Relaxed crystal structures

Co5Ni3Al18 (Cm), relaxed in r2SCAN:
{"group": "Cm", "cell": {"a": 12.028, "b": 4.031, "c": 15.148, "beta": 105.83}, "sites": [["Co", "2a", 0, 0, 0], ["Co", "2a", 0.0005, 0, 0.5003], ["Co", "2a", 0.1815, 0, 0.4191], ["Co", "2a", 0.7744, 0, 0.2105], ["Co", "2a", 0.7744, 0, 0.7111], ["Ni", "2a", 0.1803, 0, 0.9185], ["Ni", "2a", 0.5932, 0, 0.2919], ["Ni", "2a", 0.5947, 0, 0.793], ["Al", "2a", 0.1893, 0, 0.7609], ["Al", "2a", 0.1912, 0, 0.2644], ["Al", "2a", 0.2048, 0, 0.5826], ["Al", "2a", 0.2056, 0, 0.0844], ["Al", "2a", 0.3833, 0, 0.4846], ["Al", "2a", 0.3826, 0, 0.9888], ["Al", "2a", 0.3921, 0, 0.2227], ["Al", "2a", 0.3924, 0, 0.7211], ["Al", "2a", 0.5669, 0, 0.6276], ["Al", "2a", 0.5692, 0, 0.1277], ["Al", "2a", 0.5857, 0, 0.9499], ["Al", "2a", 0.5925, 0, 0.4522], ["Al", "2a", 0.789, 0, 0.3847], ["Al", "2a", 0.7918, 0, 0.8833], ["Al", "2a", 0.88, 0, 0.6003], ["Al", "2a", 0.8881, 0, 0.1061], ["Al", "2a", 0.9827, 0, 0.8273], ["Al", "2a", 0.9838, 0, 0.3302]]}

VCu (P21/m), relaxed in r2SCAN:
{"group": "P2_1/m", "cell": {"a": 2.526, "b": 4.283, "c": 4.672, "beta": 90.62}, "sites": [["V", "2e", 0.0131, 0.25, 0.3404], ["Cu", "2e", 0.5019, 0.25, 0.8505]]}

VCu (P4/nmm), relaxed in r2SCAN:
{"group": "P4/nmm", "origin": 2, "cell": {"a": 3.029, "c": 5.508}, "sites": [["Cu", "2c", 0.25, 0.25, 0.1143], ["V", "2c", 0.25, 0.25, 0.627]]}

Nb3B4 (Immm), relaxed in r2SCAN:
{"group": "Immm", "cell": {"a": 3.145, "b": 3.302, "c": 14.096}, "sites": [["Nb", "2a", 0, 0, 0], ["Nb", "4j", 0.5, 0, 0.185], ["B", "4i", 0, 0, 0.4358], ["B", "4j", 0.5, 0, 0.3678]]}

Tb3Co2Ge7 (Cmmm), relaxed in r2SCAN:
{"group": "Cmmm", "cell": {"a": 4.16, "b": 25.05, "c": 4.174}, "sites": [["Tb", "2a", 0, 0, 0], ["Tb", "4j", 0, 0.3155, 0.5], ["Co", "4i", 0, 0.1287, 0], ["Ge", "2c", 0.5, 0, 0.5], ["Ge", "4i", 0, 0.22, 0], ["Ge", "4i", 0, 0.4102, 0], ["Ge", "4j", 0, 0.0896, 0.5]]}

Sc2ZrN3 (Immm), relaxed in PBEsol:
{"group": "Immm", "cell": {"a": 3.179, "b": 4.488, "c": 9.532}, "sites": [["Sc", "4i", 0, 0, 0.3323], ["Zr", "2a", 0, 0, 0], ["N", "2d", 0.5, 0, 0.5], ["N", "4j", 0.5, 0, 0.1662]]}
